Relaxed structures: P2/c ScNbO4(110) on F-43m LiAlGe(110)

2 cells of ScNbO4(110) on 3 of LiAlGe(110), with [1-10] along [1-1-2]; the film is strained by +1.4% and −2.2% in the plane and +0.6% along its normal. The learned potential PET-MAD placed the film on the substrate, for up to three pairs of terminations. DFT then relaxed up to 6 Å on each side of the interface, with the rest of the substrate held and the rest of the film rigid, and the same atoms of each slab alone.

The interface (33 Al, 33 Ge, 33 Li, 20 Nb, 80 O and 20 Sc atoms), relaxed in r2SCAN+rVV10:
219
Lattice="4.2082 5.9513 0 -8.4164 5.9513 0 0 0 56" pbc="T T F"
Li -4.209 5.789 7.294
Li -0.001 5.789 7.294
Li -4.209 11.741 7.294
Ge -6.313 7.388 7.515
Ge -2.105 7.388 7.515
Ge 2.103 7.388 7.515
Al -0.001 2.587 8.075
Al -4.209 8.538 8.075
Al 0 8.538 8.075
Ge -4.208 4.513 9.701
Ge 0.001 4.513 9.701
Al -6.312 6.014 9.66
Al -2.104 6.014 9.66
Al 2.105 6.014 9.66
Ge -4.208 10.464 9.701
Li -2.104 3.006 9.76
Li 2.104 3.006 9.76
Li -2.104 8.957 9.76
Al 0 2.965 11.817
Li -4.208 5.945 11.827
Li 0.001 5.945 11.827
Ge -6.312 7.429 11.844
Ge -2.104 7.429 11.844
Ge 2.104 7.429 11.844
Al -4.208 8.917 11.817
Al 0 8.917 11.817
Li -4.208 11.896 11.827
Li -2.104 2.976 13.927
Li 2.104 2.976 13.927
Ge -4.208 4.463 13.927
Ge 0 4.463 13.927
Al -6.312 5.951 13.927
Al -2.104 5.951 13.927
Al 2.104 5.951 13.927
Li -2.104 8.927 13.927
Ge -4.208 10.415 13.927
Li 0 0 16.031
Ge -2.104 1.488 16.031
Al -4.208 2.976 16.031
Al 0 2.976 16.031
Li -4.208 5.951 16.031
Li 0 5.951 16.031
Ge -6.312 7.439 16.031
Ge -2.104 7.439 16.031
Al -4.208 8.927 16.031
Li -2.104 2.976 18.135
Li 2.104 2.976 18.135
Ge -4.208 4.463 18.135
Ge 0 4.463 18.135
Al -6.312 5.951 18.135
Al -2.104 5.951 18.135
Al 2.104 5.951 18.135
Li -2.104 8.927 18.135
Ge -4.208 10.415 18.135
Li 0 0 20.239
Ge -2.104 1.488 20.239
Al -4.208 2.976 20.239
Al 0 2.976 20.239
Li -4.208 5.951 20.239
Li 0 5.951 20.239
Ge -6.312 7.439 20.239
Ge -2.104 7.439 20.239
Al -4.208 8.927 20.239
Li -2.104 2.976 22.343
Li 2.104 2.976 22.343
Ge -4.208 4.463 22.343
Ge 0 4.463 22.343
Al -6.312 5.951 22.343
Al -2.104 5.951 22.343
Al 2.104 5.951 22.343
Li -2.104 8.927 22.343
Ge -4.208 10.415 22.343
Li -8.407 5.955 24.434
Ge -2.113 7.4 24.433
Ge 2.09 7.41 24.433
Al -4.186 8.925 24.434
Al -0.002 2.944 24.463
Li -4.215 5.919 24.464
Li -0.013 5.919 24.46
Ge -6.295 7.436 24.456
Al -0.02 8.911 24.46
Li -2.182 2.921 26.517
Al -2.112 5.891 26.549
Al 2.104 5.927 26.544
Li -2.1 8.89 26.514
Li -6.262 8.985 26.509
Ge -4.171 10.452 26.517
Ge -4.236 4.462 26.622
Ge -0.022 4.458 26.613
Al -6.286 5.971 26.583
Al -0.081 2.594 28.264
Al 0.035 8.68 28.488
Al -4.128 8.848 28.487
Ge -2.178 7.249 28.613
Ge 2.045 7.223 28.724
Ge -6.226 7.519 28.668
Li -8.234 5.854 28.872
Li 0.854 4.929 29.825
O -3.966 10.01 29.902
O -4.244 3.301 30.272
Li -1.914 9.978 30.324
O -0.762 5.381 30.821
O 0.106 0.644 30.918
Sc -2.589 4.418 30.936
Nb -0.769 7.291 30.887
Sc -6.523 7.351 31.35
O 1.889 4.463 31.413
Nb -4.723 10.888 31.395
O -1.767 2.762 31.636
O -5.94 5.43 31.616
O -2.319 7.903 31.611
O -3.358 5.083 32.711
O 0.263 7.057 32.655
O 0.797 2.262 32.85
O -3.931 9.987 32.821
Nb -1.106 2.232 33.223
Sc 1 5.221 33.166
Nb -5.248 5.156 33.337
O 2.964 6.212 33.282
O -5.114 7.399 33.275
Sc -3.177 8.159 33.398
O -0.758 4.325 33.599
O -1.332 9.308 33.629
O -2.562 2.861 34.423
O -6.763 5.874 34.402
O -1.973 6.794 34.433
O 2.211 3.868 34.45
Sc -0.156 7.88 34.598
Nb -2.251 4.948 34.669
Nb -6.536 7.996 34.687
Sc -4.396 10.944 34.691
O -4.158 5.185 35.148
O 0.015 2.057 35.194
O 0.727 6.091 35.234
O -3.593 9.074 35.282
O -1.59 4.585 36.375
O -5.798 7.561 36.375
O 3.246 5.603 36.466
O -0.962 8.579 36.466
Sc -0.733 2.745 36.982
Sc -4.941 5.721 36.982
Nb 1.359 5.729 36.963
Nb -2.849 8.705 36.963
O -2.561 1.874 37.244
O 1.063 3.885 37.217
O -6.769 4.85 37.244
O -3.146 6.86 37.217
O 0.423 1.379 38.112
O -3.785 4.355 38.112
O -0.162 6.367 38.083
O -4.37 9.343 38.083
Sc -1.991 5.495 38.348
Sc -6.199 8.47 38.348
Nb 0.125 8.462 38.367
Nb -4.083 11.437 38.367
O 2.446 5.614 38.862
O -1.762 8.59 38.862
O -1.133 3.655 38.955
O -5.341 6.631 38.955
O 0.809 8.076 40.069
O -3.4 11.051 40.069
O 1.436 3.143 40.161
O -2.772 6.118 40.161
Nb -0.45 3.268 40.658
Nb -4.658 6.244 40.658
Sc 1.666 6.236 40.676
Sc -2.542 9.212 40.676
O -0.746 1.424 40.911
O -4.955 4.4 40.911
O -0.162 5.365 40.938
O -4.37 8.34 40.938
O -1.972 3.906 41.778
O 2.822 4.87 41.806
O -6.18 6.882 41.778
O -1.386 7.845 41.806
Sc -3.8 3.034 42.043
Sc -8.008 6.01 42.043
Nb -1.684 6.001 42.061
Nb -5.892 8.977 42.061
O 0.637 3.154 42.557
O -3.571 6.129 42.557
O 1.266 7.146 42.649
O -2.942 10.122 42.649
O -0.979 5.588 43.745
O -5.187 8.563 43.745
O -0.385 0.685 43.858
O -4.593 3.66 43.858
Sc -0.115 3.766 44.376
Sc -4.323 6.741 44.376
Nb 1.944 6.776 44.35
Nb -2.264 9.751 44.35
O 1.697 4.93 44.611
O -2.512 7.906 44.611
O -1.951 2.922 44.65
O -6.16 5.897 44.65
O 0.409 7.414 45.444
O -3.799 10.39 45.444
O 1.028 2.397 45.471
O -3.18 5.372 45.471
Nb -3.515 3.537 45.747
Nb -7.724 6.513 45.747
Sc -1.367 6.458 45.684
Sc -5.575 9.433 45.684
O -0.374 4.735 46.319
O 3.015 6.759 46.316
O -4.582 7.71 46.319
O -1.193 9.735 46.316
O -2.949 3.16 47.449
O -7.157 6.136 47.449
O 2.184 3.797 47.553
O -2.024 6.772 47.553
Nb 0.536 4.442 47.945
Nb -3.672 7.418 47.945
Sc -1.844 1.646 48.033
Sc -6.052 4.621 48.033
O -0.44 3.021 48.708
O -4.649 5.997 48.708
O 1.065 6.114 48.661
O -3.143 9.089 48.661

The strained slab of P2/c ScNbO4(110) alone (20 Nb, 80 O and 20 Sc atoms), relaxed in r2SCAN+rVV10:
120
Lattice="4.2082 5.9513 0 -8.4164 5.9513 0 0 0 32" pbc="T T F"
O -1.378 5.532 6.849
O -5.586 8.508 6.849
O 0.131 8.622 6.793
O -4.078 11.598 6.793
Sc -2.689 4.06 7.46
Sc -6.898 7.036 7.46
Nb -0.84 7.2 7.557
Nb -5.049 10.175 7.556
O 1.725 4.865 7.974
O -2.484 7.84 7.974
O -1.572 2.564 8.072
O -5.78 5.54 8.072
O 0.88 1.905 9.201
O -3.329 4.881 9.201
O 0.058 6.92 9.187
O -4.151 9.896 9.187
Nb -1.01 2.174 9.777
Nb -5.218 5.149 9.777
Sc 1.055 5.205 9.832
Sc -3.153 8.181 9.832
O -0.715 4.242 10.078
O 2.863 6.287 10.052
O -4.924 7.218 10.077
O -1.345 9.262 10.052
O -2.576 2.779 10.868
O 2.191 3.753 10.906
O -6.785 5.755 10.868
O -2.017 6.728 10.906
Sc -0.204 7.894 11.138
Sc -4.412 10.869 11.138
Nb -2.257 4.88 11.153
Nb -6.465 7.856 11.153
O 0.067 2.05 11.657
O -4.141 5.026 11.657
O 0.658 6.073 11.768
O -3.55 9.048 11.768
O -1.585 4.514 12.864
O -5.793 7.49 12.864
O 3.251 5.533 12.955
O -0.957 8.508 12.955
Sc -0.728 2.675 13.471
Sc -4.936 5.65 13.471
Nb 1.364 5.658 13.452
Nb -2.844 8.634 13.452
O 1.068 3.814 13.706
O -3.141 6.79 13.706
O 1.653 7.755 13.733
O -2.556 10.73 13.733
O 0.428 1.308 14.601
O -3.78 4.284 14.601
O -0.157 6.296 14.572
O -4.365 9.272 14.572
Sc -1.986 5.424 14.837
Sc -6.194 8.399 14.837
Nb 0.13 8.391 14.856
Nb -4.078 11.367 14.856
O -1.128 3.585 15.444
O 2.451 5.544 15.351
O -5.336 6.56 15.444
O -1.757 8.519 15.351
O 1.441 3.072 16.65
O -2.767 6.048 16.65
O 0.814 8.005 16.558
O -3.394 10.981 16.558
Nb -0.445 3.198 17.147
Nb -4.653 6.173 17.147
Sc 1.671 6.165 17.165
Sc -2.537 9.141 17.165
O -0.741 1.353 17.401
O -4.95 4.329 17.401
O -0.157 5.294 17.427
O -4.365 8.27 17.427
O -1.967 3.836 18.267
O 2.827 4.799 18.296
O -6.175 6.811 18.267
O -1.381 7.775 18.296
Sc -3.795 2.963 18.532
Sc -8.003 5.939 18.532
Nb -1.679 5.93 18.55
Nb -5.887 8.906 18.55
O 0.642 3.083 19.046
O -3.566 6.059 19.046
O 1.271 7.075 19.139
O -2.937 10.051 19.139
O -0.974 5.517 20.235
O -5.182 8.493 20.235
O -0.38 0.614 20.347
O -4.588 3.59 20.347
Nb 1.949 6.705 20.839
Nb -2.259 9.68 20.839
Sc -0.11 3.695 20.865
Sc -4.318 6.67 20.865
O -1.946 2.851 21.14
O 1.702 4.86 21.1
O -6.154 5.827 21.14
O -2.507 7.835 21.1
O 0.414 7.344 21.933
O -3.794 10.319 21.933
O 1.033 2.326 21.961
O -3.175 5.302 21.961
Nb -3.51 3.467 22.236
Nb -7.719 6.442 22.236
Sc -1.362 6.387 22.173
Sc -5.57 9.363 22.173
O -0.369 4.664 22.808
O 3.02 6.689 22.805
O -4.577 7.64 22.808
O -1.188 9.664 22.805
O -2.944 3.09 23.938
O -7.152 6.065 23.938
O 2.189 3.726 24.042
O -2.019 6.702 24.042
Nb 0.541 4.372 24.434
Nb -3.667 7.347 24.434
Sc -1.839 1.575 24.522
Sc -6.047 4.551 24.522
O 1.07 6.043 25.15
O -3.138 9.018 25.15
O -0.435 2.951 25.197
O -4.644 5.926 25.197
